Relaxed structures from a DFT study of an adatom of Mo on free-standing monolayer MoS2 (2H) under 4% biaxial tension

They can include metastable forms and reference structures, such as a clean host or a free molecule. Learned potentials proposed many of the starting structures, and made any amorphous part.

A slab (Mo37S72, net moment 6 μB), relaxed in HSE06:
109
Lattice="19.6581 0 0 -9.829 17.0244 0 0 0 19" pbc="T T F"
S 0.006 1.897 7.243
S 3.283 1.893 7.236
S 6.556 1.893 7.23
S 9.827 1.893 7.23
S 13.1 1.893 7.236
S 16.377 1.898 7.243
S -1.637 4.731 7.229
S 1.642 4.732 7.228
S 4.917 4.728 7.229
S 8.192 4.726 7.23
S 11.466 4.728 7.229
S 14.741 4.732 7.228
S -3.275 7.567 7.224
S 0 7.567 7.224
S 3.277 7.563 7.228
S 6.556 7.561 7.236
S 9.828 7.561 7.236
S 13.107 7.563 7.228
S -4.912 10.403 7.229
S -1.637 10.403 7.224
S 1.638 10.403 7.229
S 4.913 10.397 7.243
S 11.47 10.397 7.243
S -6.544 13.243 7.243
S -3.272 13.243 7.229
S -0.003 13.243 7.229
S 3.27 13.243 7.243
S -4.91 16.084 7.236
S -1.637 16.08 7.229
S 1.635 16.084 7.236
S 8.192 10.392 7.256
S 6.563 13.247 7.305
S 9.821 13.247 7.305
S -8.179 16.085 7.256
S 4.905 16.085 7.256
S 8.192 16.068 7.304
Mo 6.559 0.003 8.74
Mo 9.824 0.003 8.74
Mo 1.647 2.848 8.743
Mo 4.92 2.841 8.74
Mo 8.192 2.838 8.738
Mo 11.463 2.841 8.74
Mo 14.736 2.848 8.743
Mo -1.637 2.851 8.745
Mo -3.276 5.679 8.735
Mo 0.001 5.679 8.735
Mo 3.278 5.675 8.736
Mo 6.553 5.669 8.74
Mo 9.83 5.669 8.74
Mo 13.105 5.674 8.736
Mo -4.91 8.51 8.735
Mo -1.637 8.512 8.732
Mo 1.635 8.51 8.735
Mo 4.91 8.5 8.743
Mo 11.473 8.5 8.743
Mo -6.54 11.343 8.746
Mo -3.272 11.348 8.735
Mo -0.003 11.348 8.735
Mo 3.266 11.343 8.746
Mo -4.901 14.189 8.743
Mo -1.637 14.188 8.736
Mo 1.626 14.189 8.743
Mo 0.025 0.027 8.768
Mo 3.293 0.009 8.753
Mo 13.09 0.009 8.753
Mo 16.358 0.027 8.768
Mo 8.192 8.494 8.753
Mo 6.543 11.315 8.768
Mo 9.841 11.315 8.768
Mo -8.155 14.195 8.768
Mo 4.88 14.195 8.768
Mo 8.192 14.187 8.825
S 6.558 1.894 10.247
S 9.825 1.894 10.247
S -1.637 4.742 10.247
S 1.642 4.74 10.246
S 4.914 4.73 10.247
S 8.192 4.724 10.247
S 11.469 4.73 10.247
S 14.741 4.74 10.246
S -3.272 7.568 10.242
S -0.002 7.568 10.242
S 3.27 7.559 10.246
S 13.114 7.559 10.246
S -4.903 10.398 10.247
S -1.637 10.4 10.242
S 1.628 10.398 10.247
S -3.265 13.239 10.246
S -0.01 13.239 10.246
S -1.637 16.078 10.247
S 0.012 1.927 10.257
S 3.288 1.904 10.253
S 13.095 1.904 10.253
S 16.371 1.927 10.257
S 6.548 7.551 10.253
S 9.835 7.551 10.253
S 4.89 10.377 10.257
S 8.192 10.371 10.265
S 11.493 10.377 10.257
S -6.516 13.233 10.258
S 3.241 13.233 10.258
S 6.474 13.196 10.306
S 9.909 13.195 10.306
S -8.162 16.095 10.265
S -4.897 16.082 10.253
S 1.623 16.082 10.253
S 4.887 16.095 10.265
S 8.191 16.17 10.306
Mo 8.192 14.187 11.776

A slab (Mo37S72, net moment 4 μB), relaxed in HSE06:
109
Lattice="19.6581 0 0 -9.829 17.0244 0 0 0 19" pbc="T T F"
S 6.541 1.898 7.41
S 9.816 1.897 7.381
S 13.087 1.897 7.372
S 16.359 1.905 7.376
S 0.007 1.95 7.417
S 1.653 4.728 7.414
S 4.911 4.721 7.42
S 8.181 4.734 7.397
S 11.453 4.737 7.379
S 14.73 4.742 7.372
S -1.646 4.757 7.376
S -3.278 7.578 7.371
S 0.007 7.568 7.384
S 3.282 7.565 7.4
S 6.552 7.567 7.405
S 9.82 7.573 7.397
S 13.094 7.575 7.381
S -4.912 10.404 7.381
S -1.632 10.404 7.375
S 1.645 10.4 7.384
S 4.919 10.399 7.4
S 8.196 10.411 7.42
S 11.456 10.411 7.41
S -6.56 13.25 7.441
S -3.275 13.24 7.39
S 0.003 13.236 7.375
S 3.278 13.234 7.384
S 6.561 13.228 7.414
S 8.143 16.043 7.417
S -4.926 16.081 7.441
S -1.637 16.076 7.381
S 1.628 16.074 7.371
S 4.887 16.071 7.375
S 3.28 1.864 7.471
S 9.855 13.252 7.471
S -8.221 16.096 7.586
Mo 9.83 -0.001 8.886
Mo 13.083 0 8.882
Mo 16.321 0.01 8.891
Mo 19.531 0.073 8.899
Mo 4.922 2.84 8.947
Mo 8.191 2.841 8.905
Mo 11.456 2.842 8.885
Mo 14.721 2.85 8.881
Mo 17.981 2.885 8.892
Mo -3.288 5.694 8.882
Mo -0.004 5.687 8.902
Mo 3.278 5.687 8.922
Mo 6.552 5.678 8.917
Mo 9.824 5.678 8.9
Mo 13.096 5.681 8.885
Mo -4.913 8.512 8.886
Mo -1.637 8.516 8.886
Mo 1.639 8.516 8.9
Mo 4.913 8.513 8.913
Mo 8.188 8.511 8.917
Mo 11.464 8.51 8.905
Mo -6.536 11.326 8.912
Mo -3.265 11.343 8.891
Mo 0.004 11.347 8.888
Mo 3.274 11.347 8.9
Mo 6.543 11.342 8.922
Mo 9.831 11.342 8.947
Mo -4.886 14.17 8.931
Mo -1.627 14.181 8.891
Mo 1.635 14.184 8.886
Mo 4.901 14.184 8.901
Mo -3.248 17.022 8.912
Mo 1.658 2.868 8.95
Mo -8.156 14.142 9.022
Mo 8.175 14.155 8.95
Mo -6.497 17.017 9.022
S 6.578 1.89 10.43
S 9.833 1.89 10.401
S 13.089 1.897 10.391
S 16.344 1.914 10.39
S -0.046 1.966 10.438
S 4.921 4.745 10.437
S 8.196 4.73 10.417
S 11.465 4.73 10.4
S 14.731 4.74 10.391
S -1.664 4.764 10.402
S 1.634 4.769 10.434
S -3.279 7.574 10.396
S -0.006 7.577 10.406
S 3.272 7.581 10.423
S 6.551 7.568 10.425
S 9.83 7.561 10.417
S 13.109 7.563 10.401
S -4.892 10.383 10.407
S -1.63 10.4 10.399
S 1.634 10.406 10.407
S 4.9 10.4 10.423
S 8.18 10.39 10.437
S 11.481 10.382 10.43
S -3.242 13.221 10.416
S 0.007 13.236 10.399
S 3.264 13.241 10.406
S 6.516 13.225 10.434
S -1.609 16.07 10.407
S 1.63 16.077 10.396
S 4.871 16.084 10.402
S 8.103 16.081 10.438
S 3.292 1.919 10.479
S -6.484 13.16 10.454
S 9.813 13.214 10.479
S -4.809 16.06 10.454
S -7.745 15.821 10.803
Mo -9.586 16.884 11.629

A slab (Mo37S72), relaxed in HSE06:
109
Lattice="19.6581 0 0 -9.829 17.0244 0 0 0 19" pbc="T T F"
S 0 2.134 7.726
S 3.355 1.892 7.914
S 6.588 1.934 7.895
S 9.829 1.934 7.887
S 13.07 1.934 7.895
S 16.304 1.891 7.914
S -1.666 4.734 7.922
S 1.667 4.734 7.922
S 4.94 4.768 7.928
S 8.205 4.79 7.925
S 11.454 4.79 7.925
S 14.718 4.768 7.927
S 0 7.533 7.928
S -3.284 7.56 7.933
S 3.284 7.56 7.933
S -4.911 10.389 7.946
S -1.632 10.364 7.912
S 1.632 10.364 7.912
S 4.911 10.389 7.946
S -3.231 13.202 7.897
S 0 13.2 7.879
S 3.232 13.202 7.897
S -7.939 15.984 7.933
S 7.939 15.984 7.933
S -4.803 16.062 7.908
S -1.598 16.068 7.862
S 1.598 16.068 7.862
S 4.804 16.062 7.908
S 6.58 7.616 7.96
S 9.829 7.638 7.975
S 13.079 7.616 7.96
S 8.241 10.486 8.023
S 11.417 10.486 8.023
S -6.488 13.218 7.973
S 6.489 13.218 7.973
S 9.829 13.388 8.176
Mo 0 0 8.839
Mo 6.646 0.011 9.386
Mo 9.829 0.011 9.378
Mo 13.012 0.011 9.386
Mo 1.693 2.814 9.392
Mo 17.965 2.814 9.392
Mo 4.956 2.866 9.422
Mo 8.21 2.876 9.41
Mo 11.449 2.876 9.41
Mo 14.703 2.866 9.422
Mo 0 5.643 9.433
Mo 3.288 5.678 9.44
Mo 6.57 5.709 9.448
Mo 13.089 5.709 9.448
Mo 16.37 5.678 9.44
Mo -1.634 8.487 9.437
Mo 1.634 8.487 9.437
Mo -3.241 11.327 9.431
Mo 0 11.321 9.413
Mo 3.242 11.327 9.431
Mo -4.805 14.157 9.439
Mo -1.603 14.17 9.392
Mo 1.603 14.17 9.392
Mo 4.805 14.157 9.438
Mo 3.466 0.017 9.459
Mo 16.193 0.017 9.459
Mo 9.829 5.721 9.454
Mo -4.905 8.508 9.458
Mo 4.906 8.508 9.458
Mo 8.198 8.562 9.498
Mo 11.461 8.562 9.498
Mo -6.511 11.343 9.485
Mo 6.512 11.343 9.485
Mo 9.829 11.446 9.578
Mo -7.953 14.205 9.618
Mo 7.953 14.205 9.617
S 0 1.545 10.673
S 3.335 1.913 10.931
S 6.6 1.907 10.913
S 9.829 1.904 10.907
S 13.058 1.907 10.913
S 16.323 1.913 10.931
S -1.645 4.678 10.924
S 1.646 4.678 10.924
S 4.936 4.745 10.947
S 8.201 4.749 10.948
S 11.458 4.749 10.948
S 14.722 4.745 10.947
S 0 7.53 10.946
S -1.617 10.379 10.941
S 1.617 10.379 10.941
S -3.186 13.219 10.937
S 0 13.223 10.913
S 3.186 13.219 10.937
S -4.711 16.085 10.926
S -1.584 16.076 10.899
S 1.585 16.076 10.899
S 4.711 16.085 10.926
Mo 9.829 16.057 10.899
S -3.265 7.553 10.96
S 3.265 7.553 10.96
S 6.549 7.584 10.977
S 9.829 7.592 10.995
S 13.11 7.584 10.977
S -4.862 10.383 10.968
S 4.862 10.383 10.968
S 8.172 10.448 11.027
S 11.486 10.448 11.027
S -6.352 13.165 11.022
S 6.352 13.165 11.022
S 9.829 13.509 11.122
S -7.547 15.906 11.274
S 7.547 15.906 11.274

A slab (Mo37S72, charge -1, net moment 1 μB), relaxed in r2SCAN+rVV10:
109
Lattice="19.7951 0 0 -9.8976 17.1431 0 0 0 19" pbc="T T F"
S 0 2.196 7.699
S 3.366 1.891 7.914
S 6.629 1.937 7.898
S 9.898 1.939 7.891
S 13.167 1.937 7.898
S 16.43 1.891 7.914
S -1.68 4.787 7.914
S 1.681 4.787 7.915
S 4.971 4.791 7.929
S 8.26 4.813 7.929
S 11.535 4.813 7.929
S 14.824 4.791 7.929
S -3.305 7.612 7.934
S 0 7.595 7.924
S 3.305 7.612 7.934
S -4.933 10.45 7.948
S -1.64 10.433 7.913
S 1.641 10.433 7.913
S 4.933 10.45 7.949
S -3.25 13.286 7.902
S 0 13.288 7.882
S 3.251 13.286 7.902
S -4.846 16.162 7.915
S -1.612 16.174 7.866
S 1.613 16.174 7.866
S 4.847 16.162 7.915
S 6.622 7.66 7.963
S 9.898 7.683 7.979
S 13.174 7.66 7.963
S 8.279 10.548 8.026
S 11.516 10.548 8.026
S -6.519 13.291 7.973
S 6.519 13.291 7.974
S -8.026 16.091 7.964
S 8.026 16.091 7.964
S 9.897 13.459 8.158
Mo 0 0.065 8.877
Mo 6.687 0.003 9.397
Mo 9.898 0.004 9.39
Mo 13.108 0.003 9.397
Mo 1.69 2.856 9.385
Mo 4.982 2.875 9.429
Mo 8.264 2.885 9.421
Mo 11.531 2.885 9.421
Mo 14.814 2.875 9.429
Mo 18.106 2.856 9.385
Mo 0 5.696 9.435
Mo 3.309 5.718 9.448
Mo 16.487 5.718 9.447
Mo -1.643 8.545 9.446
Mo 1.643 8.545 9.446
Mo -3.257 11.396 9.442
Mo 0 11.395 9.425
Mo 3.257 11.396 9.442
Mo -1.613 14.263 9.403
Mo 1.613 14.263 9.403
Mo 6.612 5.739 9.458
Mo 13.184 5.739 9.457
Mo 9.898 5.752 9.464
Mo -4.933 8.56 9.468
Mo 4.934 8.56 9.469
Mo 8.251 8.613 9.508
Mo 11.545 8.613 9.507
Mo -6.534 11.41 9.499
Mo 6.535 11.41 9.499
Mo -4.837 14.242 9.451
Mo 4.837 14.242 9.452
Mo -6.42 17.141 9.472
Mo 6.42 17.141 9.472
Mo 9.898 11.512 9.572
Mo -7.994 14.26 9.629
Mo 7.994 14.26 9.629
S 0 1.627 10.701
S 3.335 1.92 10.937
S 6.637 1.912 10.929
S 9.898 1.91 10.925
S 13.158 1.912 10.929
S 16.46 1.92 10.937
S -1.652 4.719 10.935
S 1.652 4.719 10.936
S 0 13.31 10.932
Mo 9.899 16.144 10.868
S -4.752 16.185 10.943
S -1.598 16.182 10.917
S 1.598 16.182 10.917
S 4.752 16.186 10.944
S 4.965 4.766 10.962
S 8.256 4.773 10.965
S 11.539 4.773 10.965
S 14.831 4.766 10.962
S -3.284 7.601 10.977
S 0 7.585 10.963
S 3.284 7.601 10.977
S 6.592 7.628 10.994
S 9.898 7.64 11.01
S 13.204 7.628 10.993
S -4.883 10.442 10.99
S -1.624 10.446 10.961
S 1.624 10.446 10.961
S 4.883 10.442 10.991
S 8.227 10.515 11.038
S 11.569 10.515 11.038
S -3.203 13.302 10.956
S 3.204 13.302 10.956
S -6.383 13.237 11.051
S 6.383 13.238 11.052
S 9.898 13.575 11.102
S -7.613 15.992 11.3
S 7.614 15.992 11.301

A slab (Mo37S72, charge -1, net moment 3 μB), relaxed in r2SCAN+rVV10:
109
Lattice="19.7951 0 0 -9.8976 17.1431 0 0 0 19" pbc="T T F"
S 9.888 1.908 7.605
S 13.191 1.901 7.59
S 16.506 1.898 7.617
S 0.042 2.074 7.618
S 8.242 4.765 7.629
S 11.54 4.765 7.603
S 14.846 4.768 7.589
S -1.644 4.853 7.582
S 0.015 7.648 7.608
S 3.312 7.625 7.636
S 6.602 7.616 7.643
S 9.891 7.621 7.629
S 13.189 7.625 7.604
S -3.3 7.652 7.587
S -4.946 10.483 7.605
S -1.646 10.487 7.597
S 1.652 10.475 7.611
S 4.949 10.462 7.636
S -3.304 13.336 7.622
S -0.007 13.325 7.597
S 3.283 13.306 7.609
S 4.876 16.141 7.585
S 8.126 16.07 7.622
S -1.655 16.185 7.606
S 1.622 16.175 7.589
S 3.302 1.867 7.745
S 6.589 1.911 7.651
S 1.683 4.794 7.661
S 4.951 4.751 7.665
S 8.258 10.477 7.665
S 11.538 10.479 7.651
S -6.617 13.35 7.705
S 6.587 13.288 7.661
S 9.931 13.347 7.745
S -4.974 16.198 7.705
S -8.369 16.258 7.981
Mo 19.369 0.25 9.084
Mo 8.258 2.859 9.144
Mo 11.548 2.854 9.112
Mo 14.844 2.858 9.101
Mo -1.642 2.991 9.112
Mo 9.901 5.711 9.137
Mo 13.199 5.714 9.111
Mo -3.305 5.757 9.103
Mo -0.002 5.771 9.139
Mo -4.945 8.577 9.114
Mo -1.647 8.593 9.116
Mo 1.652 8.589 9.139
Mo 11.55 8.56 9.143
Mo -3.287 11.423 9.125
Mo -0.001 11.429 9.121
Mo 3.285 11.418 9.139
Mo -1.639 14.278 9.126
Mo 1.633 14.273 9.117
Mo 4.9 14.259 9.141
Mo -0.003 17.136 9.115
Mo 3.26 17.127 9.104
Mo 6.491 17.069 9.115
Mo 1.69 2.936 9.217
Mo 4.97 2.862 9.204
Mo 3.314 5.747 9.173
Mo 6.607 5.716 9.162
Mo 4.949 8.571 9.158
Mo 8.25 8.562 9.162
Mo -6.571 11.393 9.158
Mo 6.577 11.398 9.173
Mo 9.904 11.405 9.204
Mo 8.202 14.208 9.218
Mo -4.91 14.262 9.187
Mo -3.256 17.137 9.159
Mo -8.199 14.217 9.315
Mo -6.518 17.132 9.316
S 9.916 1.898 10.639
S 13.199 1.901 10.618
S 16.497 1.905 10.588
S 11.561 4.753 10.634
S 14.85 4.762 10.617
S -1.679 4.854 10.644
S -3.302 7.64 10.629
S 13.212 7.605 10.638
S -1.643 10.479 10.641
S 0.001 13.326 10.642
S 1.63 16.182 10.63
S 4.858 16.17 10.645
S 6.643 1.902 10.683
S -0.036 2.128 10.748
S 4.967 4.784 10.694
S 8.267 4.76 10.664
S 1.652 4.855 10.694
S 3.297 7.648 10.678
S 6.602 7.616 10.677
S 9.909 7.602 10.664
S -0.008 7.66 10.653
S -4.916 10.447 10.652
S 8.237 10.447 10.694
S 11.572 10.437 10.683
S 1.635 10.484 10.655
S 4.922 10.463 10.678
S -6.499 13.213 10.723
S -3.252 13.306 10.666
S 3.26 13.32 10.653
S 6.52 13.283 10.696
S -4.798 16.164 10.723
S -1.609 16.177 10.652
S 3.337 1.94 10.759
S 9.886 13.279 10.759
S 8.042 16.108 10.752
S -7.701 15.872 11.138
Mo -9.641 16.998 11.418

A slab (Mo37S72, charge -1, net moment 7 μB), relaxed in r2SCAN+rVV10:
109
Lattice="19.7951 0 0 -9.8976 17.1431 0 0 0 19" pbc="T T F"
S 0.007 1.912 7.272
S 3.307 1.907 7.269
S 6.602 1.906 7.264
S 9.896 1.906 7.265
S 13.191 1.907 7.271
S 16.489 1.912 7.273
S -1.649 4.764 7.261
S 1.653 4.765 7.261
S 4.952 4.761 7.263
S 8.249 4.759 7.264
S 11.545 4.76 7.264
S 14.844 4.765 7.261
S -3.298 7.619 7.257
S 0.001 7.62 7.257
S 3.299 7.616 7.261
S 6.6 7.612 7.27
S 9.897 7.612 7.27
S 13.199 7.615 7.261
S -4.947 10.475 7.261
S -1.649 10.476 7.257
S 1.649 10.476 7.262
S 4.947 10.467 7.274
S 8.248 10.462 7.283
S 11.55 10.467 7.272
S -6.588 13.336 7.271
S -3.294 13.335 7.261
S -0.003 13.335 7.262
S 3.29 13.336 7.274
S 6.596 13.332 7.321
S 9.9 13.331 7.32
S -8.236 16.198 7.282
S -4.943 16.195 7.269
S -1.648 16.194 7.263
S 1.645 16.195 7.271
S 4.937 16.198 7.285
S 8.247 16.194 7.321
Mo 0.027 0.026 8.8
Mo 3.315 0.009 8.791
Mo 6.604 0.003 8.78
Mo 9.893 0.003 8.781
Mo 13.182 0.009 8.793
Mo 16.469 0.026 8.802
Mo -1.649 2.868 8.783
Mo 1.658 2.868 8.78
Mo 4.955 2.86 8.779
Mo 8.249 2.857 8.779
Mo 11.542 2.86 8.781
Mo 14.839 2.869 8.782
Mo -3.299 5.718 8.773
Mo 0.001 5.718 8.773
Mo 3.301 5.714 8.775
Mo 6.599 5.708 8.78
Mo 9.898 5.708 8.78
Mo 13.196 5.714 8.776
Mo -4.945 8.569 8.773
Mo -1.649 8.572 8.771
Mo 1.647 8.569 8.774
Mo 4.943 8.559 8.782
Mo 8.248 8.554 8.792
Mo 11.554 8.559 8.781
Mo -6.589 11.423 8.781
Mo -3.295 11.427 8.773
Mo -0.003 11.428 8.774
Mo 3.291 11.423 8.784
Mo 6.591 11.392 8.801
Mo 9.907 11.392 8.8
Mo -8.212 14.296 8.799
Mo -4.935 14.287 8.78
Mo -1.649 14.287 8.776
Mo 1.636 14.287 8.783
Mo 4.914 14.297 8.802
Mo 8.249 14.286 8.815
S 0.012 1.936 10.299
S 3.309 1.917 10.297
S 6.602 1.907 10.294
S 9.894 1.907 10.295
S 13.188 1.918 10.299
S 16.485 1.937 10.3
S -1.649 4.773 10.29
S 1.652 4.772 10.29
S 4.949 4.762 10.292
S 8.248 4.758 10.294
S 11.548 4.762 10.293
S 14.845 4.772 10.291
S -3.296 7.621 10.286
S -0.002 7.62 10.286
S 3.292 7.612 10.291
S 6.593 7.604 10.298
S 9.904 7.604 10.297
S 13.205 7.613 10.291
S 8.249 10.448 10.307
S -4.939 10.471 10.289
S -1.649 10.474 10.286
S 1.64 10.471 10.291
S 4.928 10.451 10.3
S 11.569 10.451 10.299
S -6.565 13.328 10.298
S -3.289 13.33 10.29
S -0.009 13.33 10.291
S 3.267 13.328 10.301
S 6.53 13.293 10.345
S 9.97 13.292 10.343
S -8.224 16.204 10.305
S -4.933 16.193 10.296
S -1.649 16.191 10.293
S 1.634 16.193 10.299
S 4.926 16.204 10.308
S 8.249 16.273 10.345
Mo 8.25 14.287 11.743

A slab (Mo37S72, charge -1, net moment 1 μB), relaxed in HSE06:
109
Lattice="19.6581 0 0 -9.829 17.0244 0 0 0 19" pbc="T T F"
S 0 2.19 7.708
S 3.346 1.881 7.924
S 6.584 1.925 7.907
S 9.829 1.927 7.9
S 13.074 1.925 7.907
S 16.312 1.881 7.924
S -1.669 4.754 7.925
S 1.669 4.754 7.925
S 4.938 4.761 7.938
S 8.203 4.782 7.938
S 11.455 4.782 7.938
S 14.721 4.761 7.938
S 0 7.542 7.934
S -3.281 7.56 7.943
S 3.281 7.56 7.943
S -1.628 10.361 7.923
S 1.629 10.361 7.923
S -3.227 13.194 7.911
S 0 13.196 7.892
S 3.227 13.194 7.911
S -4.813 16.052 7.925
S -1.6 16.063 7.875
S 1.601 16.063 7.875
S 4.813 16.052 7.925
S 6.576 7.609 7.972
S 9.829 7.633 7.988
S 13.082 7.609 7.972
S -4.898 10.378 7.958
S 4.898 10.378 7.958
S 8.223 10.479 8.038
S 11.435 10.479 8.038
S -6.469 13.197 7.982
S 6.469 13.197 7.982
S -7.964 15.975 7.971
S 7.964 15.975 7.971
S 9.829 13.375 8.172
Mo 0 0.065 8.887
Mo 6.642 0.003 9.399
Mo 9.829 0.005 9.391
Mo 13.017 0.003 9.399
Mo 1.684 2.837 9.386
Mo 17.975 2.837 9.386
Mo 4.949 2.859 9.43
Mo 8.207 2.868 9.421
Mo 11.451 2.868 9.421
Mo 14.709 2.859 9.43
Mo 0 5.656 9.438
Mo 3.287 5.681 9.449
Mo 16.371 5.681 9.449
Mo -1.631 8.487 9.448
Mo 1.631 8.487 9.448
Mo -3.233 11.318 9.444
Mo 0 11.317 9.426
Mo 3.233 11.318 9.444
Mo -1.601 14.165 9.404
Mo 1.601 14.165 9.404
Mo 3.456 0.002 9.473
Mo 16.202 0.002 9.473
Mo 6.567 5.702 9.458
Mo 9.829 5.714 9.464
Mo 13.091 5.702 9.458
Mo -4.899 8.502 9.47
Mo 4.899 8.502 9.47
Mo 8.194 8.555 9.508
Mo 11.464 8.555 9.508
Mo -6.486 11.33 9.502
Mo 6.486 11.33 9.502
Mo -4.799 14.144 9.453
Mo 4.8 14.144 9.453
Mo 9.829 11.434 9.577
Mo -7.932 14.156 9.628
Mo 7.932 14.156 9.629
S 0 1.62 10.695
S 3.317 1.91 10.931
S 6.593 1.9 10.922
S 9.829 1.898 10.917
S 13.065 1.9 10.922
S 16.341 1.91 10.931
S -1.643 4.688 10.929
S 1.644 4.688 10.929
S -3.179 13.211 10.95
S 0 13.219 10.926
Mo 9.829 16.028 10.854
S -4.718 16.076 10.937
S -1.587 16.071 10.91
S 1.587 16.071 10.91
S 4.718 16.076 10.937
S 4.931 4.737 10.955
S 8.199 4.742 10.957
S 11.459 4.742 10.958
S 14.727 4.737 10.955
S -3.261 7.549 10.971
S 0 7.532 10.958
S 3.261 7.549 10.971
S 6.546 7.577 10.986
S 9.829 7.589 11.003
S 13.112 7.577 10.987
S -4.847 10.37 10.985
S -1.612 10.374 10.955
S 1.612 10.374 10.955
S 4.847 10.37 10.985
S 8.167 10.442 11.033
S 11.492 10.442 11.033
S -6.33 13.146 11.047
S 6.33 13.146 11.048
S 3.179 13.211 10.95
S 9.829 13.474 11.09
S -7.553 15.877 11.292
S 7.553 15.877 11.292

A slab (Mo37S72, charge -2, net moment 2 μB), relaxed in r2SCAN+rVV10:
109
Lattice="19.7951 0 0 -9.8976 17.1431 0 0 0 19" pbc="T T F"
S 0.002 2.193 7.702
S 3.372 1.891 7.914
S 6.632 1.937 7.9
S 9.899 1.939 7.894
S 13.167 1.937 7.9
S 16.427 1.891 7.914
S -1.678 4.784 7.918
S 1.681 4.784 7.918
S 4.974 4.789 7.933
S 8.263 4.815 7.933
S 11.536 4.815 7.933
S 14.825 4.789 7.933
S -3.305 7.611 7.941
S 0.002 7.593 7.93
S 3.309 7.611 7.941
S -1.639 10.434 7.92
S 1.642 10.434 7.92
S -3.252 13.288 7.909
S 0.002 13.288 7.888
S 3.255 13.288 7.909
S -4.843 16.162 7.918
S -1.609 16.175 7.868
S 1.613 16.175 7.868
S 4.847 16.162 7.918
S 6.624 7.662 7.968
S 9.899 7.686 7.983
S 13.174 7.662 7.968
S -4.934 10.451 7.954
S 4.937 10.451 7.954
S 8.283 10.553 8.032
S 11.516 10.553 8.032
S -6.517 13.292 7.977
S 6.521 13.292 7.977
S -8.022 16.09 7.971
S 8.026 16.09 7.971
S 9.899 13.462 8.156
Mo 0.002 0.058 8.874
Mo 6.691 0.003 9.398
Mo 9.899 0.004 9.39
Mo 13.108 0.003 9.398
Mo 1.7 2.851 9.384
Mo 4.985 2.872 9.43
Mo 8.265 2.887 9.421
Mo 11.533 2.887 9.421
Mo 14.814 2.872 9.43
Mo 18.099 2.851 9.384
Mo 0.002 5.693 9.436
Mo -1.641 8.545 9.449
Mo 1.644 8.545 9.449
Mo -3.258 11.397 9.446
Mo 0.002 11.397 9.427
Mo 3.262 11.397 9.446
Mo -1.612 14.267 9.405
Mo 1.615 14.267 9.405
Mo 3.485 0.004 9.472
Mo 16.313 0.004 9.473
Mo 3.311 5.714 9.45
Mo 6.613 5.739 9.459
Mo 13.185 5.739 9.459
Mo 16.488 5.714 9.45
Mo 9.899 5.754 9.465
Mo -4.935 8.562 9.471
Mo 4.939 8.562 9.471
Mo 8.254 8.617 9.51
Mo 11.545 8.617 9.51
Mo -6.534 11.413 9.503
Mo 6.537 11.413 9.503
Mo -4.838 14.245 9.455
Mo 4.842 14.245 9.455
Mo 9.899 11.521 9.576
Mo -7.995 14.252 9.635
Mo 7.998 14.252 9.635
S 0.002 1.619 10.696
S 3.341 1.92 10.939
S 6.641 1.913 10.928
S 9.899 1.91 10.923
S 13.158 1.913 10.928
S 16.458 1.92 10.939
S -1.65 4.715 10.934
S 1.654 4.715 10.934
S 0.002 13.311 10.931
Mo 9.899 16.134 10.862
S -4.748 16.189 10.944
S -1.595 16.184 10.916
S 1.599 16.184 10.916
S 4.752 16.189 10.944
S 4.968 4.763 10.96
S 8.259 4.774 10.963
S 11.54 4.774 10.963
S 14.831 4.763 10.96
S -3.284 7.6 10.976
S 0.002 7.582 10.962
S 3.288 7.6 10.976
S 6.595 7.629 10.993
S 9.899 7.642 11.01
S 13.203 7.629 10.993
S -4.883 10.442 10.992
S -1.622 10.447 10.96
S 1.625 10.447 10.96
S 4.887 10.442 10.992
S 8.229 10.519 11.04
S 11.569 10.519 11.04
S -3.204 13.305 10.956
S 3.207 13.305 10.956
S -6.381 13.238 11.057
S 6.384 13.238 11.057
S 9.899 13.569 11.107
S -7.611 15.994 11.298
S 7.615 15.994 11.298
